Relaxed surfaces of Ca2Al2O5 (Ima2)

Miller indices refer to the conventional cell with roughly a = 14.5 Å, b = 5.5 Å, c = 5.3 Å. A slab's termination, or an adsorbate's site, needn't be the most stable one. Unless it was free, the lattice is the bulk crystal's, which may come from another functional.

A (110) slab (24 Al, 24 Ca and 60 O atoms), relaxed in r2SCAN+rVV10 with the first 46 atoms held:
108
Lattice="8.0955 0 0 -3.3563 9.8702 0 0 0 30.1552" pbc="T T F"
Ca 3.201 1.092 12.135
O 2.813 3.831 12.128
Ca 1.523 6.027 12.135
O 1.135 8.766 12.128
Al 0.942 3.113 12.555
Al -0.736 8.049 12.555
Ca 0.384 0.135 12.975
O 7.118 2.542 12.982
Ca -1.294 5.07 12.975
O 5.439 7.477 12.982
O 1.674 1.98 13.857
O 0.844 4.45 13.881
O -0.004 6.915 13.857
O -0.834 9.385 13.881
O 4.347 1.6 14.081
O 2.668 6.535 14.081
Al 6.073 1.835 14.189
Al 4.395 6.77 14.189
Ca 3.172 3.836 14.415
Ca 1.494 8.771 14.415
O 6.75 0.208 14.501
O 5.072 5.143 14.501
Al 2.678 0.951 15.078
Al 1 5.886 15.078
O 6.321 2.815 15.654
Ca 0.528 2.936 15.74
O 4.643 7.75 15.654
Ca -1.15 7.872 15.74
Al 5.866 4.517 15.966
Al 4.188 9.452 15.966
O 0.96 0.448 16.074
O -0.718 5.384 16.074
O 2.847 2.378 16.298
O 1.999 4.843 16.274
O 1.169 7.313 16.298
O 0.321 9.778 16.274
Ca 4.994 1.702 17.18
O 4.607 4.441 17.173
Ca 3.316 6.637 17.18
O 2.928 9.376 17.173
Al 2.736 3.723 17.6
Al 1.058 8.658 17.6
Ca 2.178 0.745 18.02
O 0.816 3.152 18.027
Ca 0.5 5.68 18.02
O -0.862 8.087 18.027
O 3.353 6.821 7.65
O 4.992 1.775 7.695
Ca 6.636 0.201 7.889
Ca 5.274 3.955 8.106
Al 4.917 7.253 8.115
O -2.015 6.218 8.741
O -2.845 8.758 8.762
O -0.177 1.369 9.002
O -0.928 3.851 8.988
O 0.729 6.067 9.019
Al 2.444 6.12 9.028
O 2.449 0.775 9.107
Al 4.117 1.164 9.057
Ca 1.189 3.103 9.256
O 3.193 4.509 9.31
Ca -0.387 8.198 9.363
O 1.598 9.455 9.388
Al 0.863 0.341 10.028
Al -0.691 5.306 9.963
O 4.463 2.251 10.44
O 2.842 7.101 10.48
Ca 6.79 2.344 10.723
Al 3.97 3.93 10.847
Ca 5.099 7.191 10.899
Al 2.375 8.809 10.861
O 5.445 4.82 11.09
O 3.884 9.625 11.105
O -0.67 6.715 11.214
O -1.52 9.115 11.215
O 1.067 1.76 11.293
O 0.233 4.274 11.259
O 4.295 0.144 18.876
O 3.506 2.643 18.915
O 1.761 7.493 18.884
O 6.175 2.346 19.038
O 2.703 5.054 18.963
O 4.563 7.119 19.076
Al -0.206 2.465 19.268
Ca 5.04 4.493 19.255
Al -1.83 7.404 19.329
Ca 3.322 9.358 19.43
O 0.454 0.843 19.637
O -1.168 5.753 19.735
Al 4.447 1.56 20.128
Al 2.742 6.491 20.185
O 0.043 3.344 20.821
Ca 2.393 3.572 20.789
O -1.594 8.416 20.79
Ca 0.828 8.617 20.891
O 2.846 1.22 21.047
Al 1.395 0.299 21.077
O 5.505 0.553 21.128
Al -0.269 5.088 21.134
O 1.282 5.799 21.134
O 2.929 7.95 21.189
O 4.839 3.079 21.386
O 4.006 5.618 21.422
Al 5.164 4.588 22.045
Ca 6.861 1.781 22.118
Ca 4.717 7.854 22.229
O 0.317 0.224 22.431
O -1.391 5.084 22.529

A (010) slab (16 Al, 16 Ca and 40 O atoms), relaxed in r2SCAN+rVV10:
72
Lattice="5.2126 0 0 0 14.3504 0 0 0 25.7723" pbc="T T F"
O 1.434 7.236 7.798
O 1.434 14.29 7.798
O 1.963 10.763 8.111
O 4.99 2.01 8.501
O 4.99 5.165 8.501
Al 0.332 10.763 8.547
Ca 2.634 1.57 8.572
Ca 2.634 5.605 8.572
Ca 2.62 8.814 8.857
Ca 2.62 12.711 8.857
Al 0.152 0.217 8.956
Al 0.152 6.959 8.956
O 4.948 9.233 9.052
O 4.948 12.292 9.052
Al 0.16 3.588 9.156
O 1.942 3.588 9.476
O 3.813 0.148 9.986
O 3.813 7.027 9.986
O 1.191 0.222 10.396
O 1.191 6.953 10.396
O 4.578 3.588 10.749
Al 2.818 3.588 11.051
O 2.453 9.194 11.209
O 2.453 12.332 11.209
Ca 5.188 8.73 11.353
Ca 5.188 12.796 11.353
Al 2.576 7.194 11.526
Al 2.576 14.332 11.526
Ca 5.185 1.603 11.733
Ca 5.185 5.572 11.733
O 2.527 2.049 11.814
O 2.527 5.126 11.814
Al 2.79 10.763 11.923
O 4.55 10.763 12.276
O 3.953 7.32 12.742
O 3.953 14.206 12.742
O 1.347 7.32 13.03
O 1.347 14.206 13.03
O 1.943 10.763 13.497
Al 0.184 10.763 13.85
Ca 2.578 1.603 14.039
O 5.133 2.049 13.958
O 5.133 5.126 13.958
Ca 2.578 5.572 14.039
Al 5.182 7.194 14.246
Al 5.182 14.332 14.246
Ca 2.581 8.73 14.42
Ca 2.581 12.796 14.42
O 5.059 9.194 14.563
O 5.059 12.332 14.563
Al 0.211 3.588 14.721
O 1.972 3.588 15.023
O 3.797 0.222 15.377
O 3.797 6.953 15.377
O 1.206 0.148 15.786
O 1.206 7.027 15.786
O 4.548 3.588 16.297
Al 2.767 3.588 16.616
O 2.342 9.233 16.721
O 2.342 12.292 16.721
Al 2.758 0.217 16.816
Al 2.758 6.959 16.816
Ca 0.014 8.814 16.915
Ca 0.014 12.711 16.915
Ca 0.027 1.57 17.201
Ca 0.027 5.605 17.201
Al 2.939 10.763 17.226
O 2.383 2.01 17.271
O 2.383 5.165 17.271
O 4.569 10.763 17.662
O 4.04 7.236 17.975
O 4.04 14.29 17.975

A (010) slab (16 Al, 16 Ca and 40 O atoms), relaxed in r2SCAN+rVV10:
72
Lattice="5.2126 0 0 0 14.3504 0 0 0 25.824" pbc="T T F"
O 1.161 0.068 7.778
O 1.161 7.107 7.778
O 4.589 3.588 8.077
Al 2.998 3.588 8.637
Ca 5.149 8.708 8.559
O 2.652 9.176 8.59
O 2.652 12.349 8.59
Ca 5.149 12.817 8.559
Ca 0.131 1.676 8.887
Ca 0.131 5.499 8.887
Al 2.384 7.386 8.993
Al 2.384 14.14 8.993
O 2.405 2.092 9.186
O 2.405 5.083 9.186
Al 2.898 10.763 9.25
O 4.693 10.763 9.479
O 3.949 7.245 9.935
O 3.949 14.281 9.935
O 1.332 7.407 10.437
O 1.332 14.118 10.437
O 2.003 10.763 10.804
Al 0.231 10.763 11.083
O 5.123 2.014 11.249
O 5.123 5.161 11.249
Ca 2.581 1.558 11.404
Ca 2.581 5.617 11.404
Al 5.147 0.042 11.544
Al 5.147 7.133 11.544
Ca 2.609 8.775 11.772
O 5.018 9.234 11.826
O 5.018 12.292 11.826
Ca 2.609 12.751 11.772
Al 0.219 3.588 11.953
O 1.97 3.588 12.314
O 3.785 0.145 12.792
O 3.785 7.031 12.792
O 1.179 0.145 13.032
O 1.179 7.031 13.032
O 4.576 3.588 13.51
Al 2.825 3.588 13.871
O 2.412 9.234 13.998
O 2.412 12.292 13.998
Ca 0.002 8.775 14.052
Ca 0.002 12.751 14.052
Al 2.541 0.042 14.28
Al 2.541 7.133 14.28
Ca 5.187 1.558 14.42
Ca 5.187 5.617 14.42
O 2.517 2.014 14.575
O 2.517 5.161 14.575
Al 2.837 10.763 14.741
O 4.61 10.763 15.02
O 3.939 7.407 15.387
O 3.939 14.118 15.387
O 1.343 7.245 15.889
O 1.343 14.281 15.889
O 2.087 10.763 16.345
O 5.011 2.092 16.638
O 5.011 5.083 16.638
Al 0.291 10.763 16.574
Al 4.99 7.386 16.831
Al 4.99 14.14 16.831
Ca 2.737 1.676 16.937
Ca 2.737 5.499 16.937
Al 0.392 3.588 17.187
O 0.046 9.176 17.234
O 0.046 12.349 17.234
Ca 2.543 8.708 17.265
Ca 2.543 12.817 17.265
O 1.983 3.588 17.748
O 3.768 0.068 18.046
O 3.768 7.107 18.046

A (110) slab (24 Al, 24 Ca and 60 O atoms), relaxed in r2SCAN+rVV10 with the first 46 atoms held:
108
Lattice="5.2126 0 0 0 15.329 0 0 0 30.1552" pbc="T T F"
Ca 5.209 3.382 12.135
O 2.491 3.897 12.128
Ca 2.603 11.047 12.135
O 5.097 11.561 12.128
Al 2.568 1.895 12.555
Al 5.175 9.559 12.555
Ca 5.209 0.407 12.975
O 5.097 7.557 12.982
Ca 2.603 8.072 12.975
O 2.491 15.222 12.982
O 1.271 2.232 13.881
O 3.877 2.223 13.857
O 1.271 9.887 13.857
O 3.877 9.896 13.881
O 5.097 4.63 14.081
O 2.491 12.295 14.081
Al 0.218 6.341 14.189
Al 2.825 14.005 14.189
Ca 2.603 4.238 14.415
Ca 5.209 11.903 14.415
O 1.976 6.458 14.501
O 4.582 14.122 14.501
Al 5.175 2.842 15.078
Al 2.568 10.506 15.078
Ca 2.603 1.446 15.74
O 4.582 6.891 15.654
Ca 5.209 9.11 15.74
O 1.976 14.555 15.654
Al 2.825 7.008 15.966
Al 0.218 14.672 15.966
O 5.097 1.054 16.074
O 2.491 8.718 16.074
O 1.271 3.452 16.274
O 3.877 3.461 16.298
O 1.271 11.126 16.298
O 3.877 11.117 16.274
Ca 5.209 5.277 17.18
O 2.491 5.791 17.173
Ca 2.603 12.941 17.18
O 5.097 13.456 17.173
Al 2.568 3.789 17.6
Al 5.175 11.454 17.6
O 2.491 1.787 18.027
Ca 5.209 2.302 18.02
O 5.097 9.452 18.027
Ca 2.603 9.966 18.02
O 4.568 5.099 7.7
O 2.538 13.278 7.792
Al 2.667 15.006 7.923
Ca 2.79 6.377 7.974
Ca 0.133 13.8 8.17
O 4.024 0.213 8.747
O 1.367 0.29 8.815
O 1.335 7.895 8.933
Al 0.102 4.371 9.028
O 3.893 7.969 8.989
O 2.424 10.37 8.981
Al 2.845 11.997 9.085
O 5.171 2.624 9.169
Ca 0.038 9.726 9.177
Ca 2.658 2.519 9.44
O 1.862 4.636 9.425
O 4.607 12.145 9.367
Al 0.017 1.043 9.994
Al 2.578 8.686 10.016
O 1.981 12.695 10.477
O 4.508 4.922 10.555
Ca 0.045 7.141 10.693
Ca 2.651 14.858 10.84
Al 2.773 5.136 10.905
Al 0.228 12.686 10.882
O 5.106 14.417 10.94
O 1.314 1.493 11.226
O 3.883 1.506 11.237
O 2.448 6.785 11.189
O 1.264 9.29 11.257
O 3.862 9.294 11.254
O 1.256 4.054 18.902
O 3.87 4.058 18.898
O 1.276 11.842 18.918
O 3.92 11.855 18.929
O 5.054 6.563 18.966
O 2.499 14.261 19.215
Al 2.834 0.662 19.273
Al 0.167 8.212 19.25
Ca 0.045 13.82 19.315
Ca 2.651 6.208 19.462
O 1.902 8.426 19.6
O 4.587 0.653 19.679
Al 5.184 4.662 20.139
Al 2.624 12.306 20.162
O 4.468 8.712 20.731
Ca 0.052 10.83 20.715
O 2.001 1.203 20.788
Ca 2.644 3.623 20.978
O 2.565 10.725 20.987
Al 0.239 1.351 21.07
Al 2.709 8.977 21.127
O 5.03 2.979 21.174
O 1.287 5.379 21.166
O 3.941 5.453 21.222
O 3.974 13.058 21.34
O 1.418 13.135 21.408
Ca 2.739 14.877 21.985
Ca 0.184 6.971 22.181
Al 0.06 13.671 22.233
O 5.145 0.07 22.363
O 1.962 8.249 22.455

A (110) slab (32 Al, 32 Ca and 80 O atoms), relaxed in r2SCAN+rVV10 with the first 54 atoms held:
144
Lattice="8.0955 0 0 -3.3563 9.8702 0 0 0 35.2002" pbc="T T F"
O 4.347 1.6 14.081
O 2.668 6.535 14.081
Al 6.073 1.835 14.189
Al 4.395 6.77 14.189
Ca 3.172 3.836 14.415
Ca 1.494 8.771 14.415
O 6.75 0.208 14.501
O 5.072 5.143 14.501
Al 2.678 0.951 15.078
Al 1 5.886 15.078
O 6.321 2.815 15.654
Ca 0.528 2.936 15.74
O 4.643 7.75 15.654
Ca -1.15 7.872 15.74
Al 5.866 4.517 15.966
Al 4.188 9.452 15.966
O 0.96 0.448 16.074
O -0.718 5.384 16.074
O 2.847 2.378 16.298
O 1.999 4.843 16.274
O 1.169 7.313 16.298
O 0.321 9.778 16.274
Ca 4.994 1.702 17.18
O 4.607 4.441 17.173
Ca 3.316 6.637 17.18
O 2.928 9.376 17.173
Al 2.736 3.723 17.6
Al 1.058 8.658 17.6
Ca 2.178 0.745 18.02
O 0.816 3.152 18.027
Ca 0.5 5.68 18.02
O -0.862 8.087 18.027
O 4.316 0.125 18.926
O 3.468 2.59 18.902
O 2.638 5.06 18.926
O 1.79 7.525 18.902
O 6.14 2.21 19.127
O 4.462 7.145 19.127
Al -0.228 2.445 19.235
Al -1.907 7.38 19.235
O 0.448 0.818 19.546
Ca 4.966 4.445 19.46
O -1.23 5.753 19.546
Ca 3.288 9.381 19.46
Al 4.472 1.561 20.123
Al 2.794 6.496 20.123
O 0.019 3.425 20.699
O -1.659 8.36 20.699
Ca 2.322 3.546 20.786
Ca 0.644 8.482 20.786
Al 1.242 0.192 21.011
Al -0.436 5.127 21.011
O 2.754 1.058 21.119
O 1.076 5.994 21.119
O 3.39 6.727 7.617
O 4.965 1.82 7.677
Ca 6.64 0.271 7.84
Ca 5.238 3.996 8.104
Al 4.9 7.261 8.151
O -2.895 8.794 8.737
O -2.011 6.259 8.795
Al 4.111 1.177 9.038
O -0.192 1.393 9.015
O -0.961 3.873 8.987
O 0.736 6.076 9.016
Al 2.452 6.099 9.004
O 2.447 0.769 9.127
Ca 1.165 3.113 9.262
O 3.166 4.481 9.314
O 1.623 9.473 9.329
Ca -0.383 8.216 9.392
Al -0.687 5.33 9.945
Al 0.834 0.34 10.033
O 4.455 2.251 10.437
O 2.879 7.099 10.429
Ca 6.775 2.365 10.735
Al 2.391 8.804 10.797
Al 3.933 3.92 10.855
Ca 5.104 7.191 10.967
O 5.38 4.825 11.139
O 3.879 9.629 11.115
O 0.219 4.277 11.246
O -0.693 6.702 11.217
O -1.546 9.109 11.214
O 1.051 1.761 11.299
O 1.113 8.695 12.01
Ca 3.187 1.113 12.093
O 2.754 3.81 12.12
Ca 1.518 6.044 12.115
Al 0.959 3.13 12.549
Al -0.716 8.053 12.549
Ca 0.387 0.164 12.988
O 7.114 2.561 12.999
Ca -1.303 5.037 12.956
O 5.492 7.503 13.076
O 0.015 6.919 13.835
O -0.794 9.401 13.85
O 1.678 1.986 13.874
O 0.848 4.458 13.89
O 5.44 0.499 21.317
O 4.631 2.986 21.349
O 3.77 5.462 21.345
O 2.947 7.922 21.34
O 6.343 5.08 22.124
O -0.027 0.102 22.198
Ca 6.797 2.271 22.202
Ca 5.107 7.295 22.255
Al 4.526 4.346 22.638
Al 2.814 9.249 22.663
Ca 3.966 1.359 23.084
Ca 2.291 6.318 23.108
O 0.955 8.636 23.134
O 2.696 3.797 23.151
O 6.086 0.756 23.919
O 5.332 3.259 23.935
O 3.562 8.113 23.941
O -0.086 2.986 24.007
O 4.543 5.687 24.023
O -1.744 7.76 24.15
Ca -1.251 5.089 24.228
Al 1.612 3.08 24.319
Al -0.045 8.005 24.434
Ca 0.369 0.112 24.468
O 2.248 1.445 24.68
O 0.599 6.347 24.838
Al 6.233 2.191 25.163
Al 4.555 7.117 25.249
Ca 4.19 4.195 25.799
O 1.843 3.934 25.883
O 0.19 9.032 25.882
Ca 2.614 9.261 25.935
Al 3.178 0.922 26.135
O 4.638 1.832 26.074
O 7.312 1.207 26.155
Al 1.535 5.674 26.208
O 3.084 6.39 26.169
O 4.695 8.589 26.249
O 6.618 3.73 26.363
O 5.816 6.293 26.515
Al -1.121 5.222 27.053
Ca 0.552 2.434 27.188
Ca -1.627 8.508 27.314
O 2.101 0.876 27.492
O 0.426 5.617 27.609

A (411) slab (16 Al, 16 Ca and 40 O atoms), relaxed in r2SCAN+rVV10 with the first 28 atoms held:
72
Lattice="7.4976 0 0 3.4993 10.3747 0 0 0 25.3441" pbc="T T F"
Ca 3.533 3.838 11.186
O 7.467 1.259 11.315
Ca 7.469 3.708 11.311
Al 1.838 1.373 11.415
Al 5.587 1.373 11.415
Al 8.747 6.627 11.351
O 3.718 1.467 11.533
Ca 7.157 9.377 11.553
Al 5.571 6.227 11.734
Ca 3.595 9.246 11.678
O 7.285 5.882 12.064
O 5.298 7.834 12.359
O 9.135 10.294 12.598
O 1.674 2.966 12.692
O 9.483 7.529 12.652
O 1.887 0.127 12.816
O 4.588 5.147 12.768
O 5.859 2.661 12.985
Ca 7.407 1.132 13.778
Ca 3.845 1.002 13.902
Al 5.123 3.921 13.942
O 7.342 8.928 13.907
Al 5.462 9.041 14.006
Al 9.211 9.041 14.006
Ca 3.533 6.67 14.144
O 3.593 9.136 14.124
Al 1.947 3.521 14.325
Ca 7.469 6.54 14.269
Ca 3.288 7.218 7.587
O 8.882 8.475 7.591
O 9.338 5.598 7.754
O 1.397 0.551 7.868
Ca 7.411 6.812 8.036
O 5.458 7.96 7.973
O 7.077 4.15 8.612
O 3.751 3.793 8.709
Ca 3.316 1.376 8.836
Al 4.923 9.416 8.753
Ca 7.345 1.732 8.855
Al 1.987 4.379 8.936
Al 5.426 4.199 9.187
Al 9.144 9.05 9.17
O 3.366 8.81 9.467
O 5.291 0.279 9.797
O 1.716 2.716 9.936
O 5.178 5.62 10.19
O 8.233 7.869 10.222
O 5.588 10.204 10.252
O 5.597 2.876 10.372
O 1.921 5.247 10.567
O 3.67 3.238 14.74
O 9.182 5.175 14.914
O 5.95 4.852 15.198
O 5.475 7.6 15.164
O 5.53 0.116 15.504
O 1.077 2.434 15.507
O 5.573 10.104 15.534
O 9.253 7.714 15.682
Al 5.534 6.233 16.247
Ca 3.707 8.8 16.361
Ca 7.315 8.909 16.386
Al 9.534 6.044 16.507
Al 1.666 1.076 16.567
O 3.836 6.296 16.656
Al 6.086 1.145 16.803
Ca 7.461 4.075 16.905
O 7.078 6.495 16.988
Ca 3.641 3.396 17.21
O 7.617 0.493 17.295
O 5.77 2.711 17.295
O 3.121 1.291 17.437
O 1.879 4.764 17.646

A (121) slab (20 Al, 20 Ca and 50 O atoms), relaxed in r2SCAN+rVV10 with the first 36 atoms held:
90
Lattice="8.0955 0 0 -2.9454 10.5453 0 0 0 27.9829" pbc="T T F"
Al 0.769 3.363 11.653
Ca 4.763 8.043 11.808
Al 4.164 2.162 12.01
O -0.235 1.876 12.232
O 2.437 2.317 12.217
O 2.616 7.027 12.259
O 4.841 3.74 12.514
Ca 0.297 6.27 12.482
O 6.09 6.335 12.616
O 5.208 0.963 12.731
Al 7.129 0.257 12.833
O -2.042 9.968 12.865
Ca 2.941 4.847 13.216
O 0.613 4.052 13.39
O 0.729 8.615 13.379
O 3.446 9.185 13.462
Ca 6.571 3.074 13.889
Al -0.783 9.324 13.889
Al 2.447 7.697 14.014
Ca 1.292 1.831 14.169
Al 5.842 6.496 14.371
O 7.24 0.815 14.62
O 1.443 6.21 14.593
O 4.115 6.65 14.578
Ca 4.921 0.059 14.843
O -1.577 8.073 14.875
O 2.618 0.124 14.977
O -1.209 5.297 15.092
O 2.582 3.756 15.226
Al 0.711 4.591 15.194
Ca 4.619 9.18 15.577
O 5.353 2.403 15.74
O -0.025 2.973 15.823
O 2.291 8.385 15.751
Al 3.841 3.112 16.25
Ca 0.153 7.408 16.25
O 1.041 3.567 7.7
O 2.768 1.447 8.243
Al 1.063 1.926 8.305
O -0.008 0.574 8.693
O 2.609 10.525 8.877
Al 4.002 0.643 9.149
Ca 0.116 4.964 9.131
Ca 3.011 3.588 9.304
Al 4.119 9.633 9.362
O -2.326 8.731 9.73
Al -0.659 8.483 9.775
O 3.194 8.019 9.874
O 0.936 2.605 10.02
O 0.175 7.059 10.092
O 0.19 9.949 10.135
Ca 6.701 1.835 10.165
O 4.414 2.048 10.246
O 4.362 5.525 10.431
Al 2.82 6.451 10.593
O 1.777 4.954 10.817
Ca 1.253 0.513 10.917
O -0.97 4.245 10.962
O 4.087 10.247 11.083
Al 5.629 4.973 11.519
Ca 1.955 9.331 11.527
Al 7.101 1.501 16.425
Al 2.349 0.289 16.73
Ca 3.096 6.237 16.668
O 6.041 0.012 16.911
O 0.627 0.417 16.91
O 0.766 5.166 16.958
O 3.049 1.824 17.202
Ca 6.562 4.404 17.243
O 4.253 4.381 17.411
O 4.578 7.988 17.528
O 0.337 9.564 17.456
Al 2.154 9.102 17.554
Ca 1.186 3.033 17.931
O 7.069 2.231 18.127
O 1.757 7.413 18.06
O -0.962 6.521 18.316
Ca 4.656 10.155 18.747
Ca 4.961 1.461 18.752
Al 0.812 6.086 18.84
Al 5.579 7.25 18.818
Al 3.746 4.495 19.23
O 1.992 4.77 19.17
O 2.445 9.656 19.312
O 4.493 6.067 19.561
Ca -0.013 8.769 19.717
O -2.224 8.673 19.82
O 4.156 3.001 19.902
Ca 2.91 7.544 20.225
O 0.841 6.948 20.417

A (112) slab (20 Al, 20 Ca and 50 O atoms), relaxed in r2SCAN+rVV10 with the first 34 atoms held:
90
Lattice="8.0955 0 0 2.8299 10.7523 0 0 0 26.8235" pbc="T T F"
O 8.286 9.534 11.227
Ca 3.274 4.259 11.479
O 7.821 6.785 11.491
Al 7.027 8.375 11.573
Al 10.156 10.183 11.753
O 1.151 0.029 12.141
Ca 6.091 5.378 12.087
O 6.594 1.045 12.367
Al 2.196 1.407 12.388
O 3.953 6.443 12.356
O 3.922 1.386 12.646
Ca 9.72 7.155 12.748
Al 5.59 2.545 12.911
O 7.309 3.654 13.038
Ca 4.269 8.71 13.134
O 6.572 8.671 13.278
O 4.591 4.028 13.476
O 1.984 5.011 13.542
O 10.045 9.426 13.465
O 1.519 2.261 13.807
Ca 7.898 10.487 13.795
Al 8.82 3.852 13.888
Al 3.855 5.66 14.068
Ca 7.885 0.854 14.403
O 5.775 6.258 14.457
O 5.747 1.919 14.671
O 3.122 7.273 14.682
Al 6.819 7.635 14.704
O 8.546 7.615 14.961
Ca 3.418 2.632 15.064
Al 10.214 8.774 15.226
Ca 6.062 4.187 15.449
O 3.837 9.882 15.353
O 8.365 4.147 15.593
O 6.174 9.182 7.537
O 8.865 10.636 7.793
Al 7.144 10.488 7.877
O 0.86 1.593 8.388
Ca 2.851 5.591 8.372
Al 7.24 1.076 8.497
Ca 6.026 7.267 8.485
O 8.288 6.92 8.636
O 3.507 3.489 8.829
O 3.594 7.69 8.799
O 6.2 2.402 8.851
O 3.418 0.681 9.042
Al 2.395 2.153 9.116
Ca 9.572 8.667 9.194
Al 5.534 3.888 9.55
Ca 4.386 9.945 9.655
O 4.798 5.564 9.805
O 7.275 4.573 9.949
O 7.455 0.137 9.999
Al 8.388 5.918 10.057
O 2.029 5.82 10.386
Ca 5.04 0.965 10.608
Al 3.866 7.135 10.588
O 5.535 8.195 10.655
O 1.989 2.372 10.87
Ca 7.796 2.559 10.947
O 2.819 8.559 11.121
O 5.354 3.184 11.176
O 3.751 0.474 15.784
O 3.737 4.95 15.775
O 9.189 10.248 15.796
Ca 1.642 5.94 16.032
O 6.168 8.48 16.116
Al 5.335 10.066 16.254
Al 5.694 1.157 16.415
Ca 4.439 7.051 16.713
O 7.618 1.682 16.757
O 4.943 2.804 16.893
O 2.321 8.132 16.921
Al 8.641 3.072 17.037
O 2.27 3.08 17.129
O 5.673 5.386 17.648
Ca 7.976 9.095 17.623
Al 3.769 4.248 17.729
O 4.93 10.313 17.93
Ca 10.756 10.264 17.929
O 8.337 6.731 18.012
O 5.499 0.533 18.14
O 2.911 5.865 18.139
Al 7.265 5.444 18.19
Ca 3.322 1.421 18.316
O 7.907 3.885 18.437
Al 1.919 7.281 18.485
Ca 6.033 2.621 18.93
O 4.066 3.363 19.248
O 9.742 8.743 19.315

A (211) slab (16 Al, 16 Ca and 40 O atoms), relaxed in r2SCAN+rVV10 with the first 26 atoms held:
72
Lattice="7.4976 0 0 -0.1248 8.0945 0 0 0 27.5636" pbc="T T F"
O 5.547 1.064 11.59
Ca 7.407 5.038 11.779
Ca 3.845 4.955 11.939
O 2.235 0.868 11.964
Al 1.498 2.369 12.467
O 1.887 6.242 12.476
O 5.636 6.509 12.615
Al 5.82 2.112 12.959
O 5.547 3.835 13.037
Ca 3.658 7.769 13.205
O 0.037 1.891 13.382
O 2.235 3.639 13.411
Ca 0.096 7.685 13.364
O 0.094 5.366 14.152
Al 1.963 5.506 14.21
Al 5.712 5.506 14.21
O 4.838 1.42 14.284
O 3.843 5.633 14.292
O 1.799 7.424 14.911
Ca 3.783 3.304 15.1
Ca 0.221 3.22 15.26
O 5.984 7.228 15.285
Al 5.372 0.634 15.789
O 5.761 4.507 15.797
O 2.012 4.774 15.937
Al 2.196 0.378 16.28
O 7.465 0.676 7.446
O 3.757 0.865 7.453
O 5.103 5.3 7.731
Al 5.624 1.075 7.815
Al 1.824 1.171 7.801
O 1.572 2.797 8.301
Ca 3.579 6.735 8.431
Ca 7.075 6.438 8.463
O 5.726 2.547 8.779
Al 5.11 4.183 9.048
O 5.489 7.962 9.146
O 1.949 0.179 9.262
Al 1.909 3.896 9.58
O 1.568 5.618 9.558
Ca 7.421 1.405 9.965
O 3.619 3.735 9.975
Ca 3.838 1.395 10.132
O 5.837 5.334 10.222
O 3.699 7.084 10.795
Al 1.812 7.2 10.827
Al 5.58 7.191 10.905
O -0.038 7.374 10.93
O 0.993 3.182 10.96
O 1.881 2.091 16.333
Ca 0.078 6 16.54
O 3.914 0.206 16.702
O 6.154 1.913 16.665
Ca 3.969 5.983 16.671
O 3.954 3.626 17.432
Al 5.797 3.608 17.467
Al 2.087 3.677 17.515
O 0.16 3.843 17.542
O 1.187 7.764 17.696
O 5.661 5.788 18.321
Ca 0.191 1.578 18.364
O 2.172 5.282 18.481
Ca 4.101 1.276 18.948
Al 1.818 6.855 19.144
O 2.06 2.753 19.18
O 5.783 3.233 19.29
O 6.126 0.495 19.421
Al 6.304 6.972 19.378
Ca 3.998 4.595 19.568
Ca 0.311 4.207 19.747
O 3.298 7.363 19.817
O 0.313 6.457 20.062
